Relaxed structures from a DFT study of the gas-phase oxidative addition Co(CO)3 + HCl → CoHCl(CO)3

They can include metastable forms and fragments. Learned potentials proposed many of the starting structures.

A free molecule (3 C, 1 Cl, 1 Co, 1 H and 3 O atoms, doublet), relaxed in ωB97X-D3(BJ):
9
pbc="F F F"
Co 0.285 0.124 0.094
C -1.46 -0.665 -0.209
O -2.481 -1.133 -0.326
C 1.336 -1.358 -0.25
O 1.989 -2.253 -0.473
C -0.201 1.908 0.108
O -0.485 3.002 0.103
Cl 0.476 -0.026 2.292
H 0.541 0.401 -1.34

The reactants' complex (3 C, 1 Cl, 1 Co, 1 H and 3 O atoms, doublet), relaxed in ωB97X-D3(BJ):
9
pbc="F F F"
Co -0.102 0.193 -0.032
C 0.46 1.632 -0.986
O 0.846 2.467 -1.665
C 1.479 -0.75 0.106
O 2.455 -1.333 0.193
C -1.16 -1.018 -0.865
O -1.745 -1.784 -1.482
Cl -0.733 0.776 2.177
H -1.499 -0.185 2.554
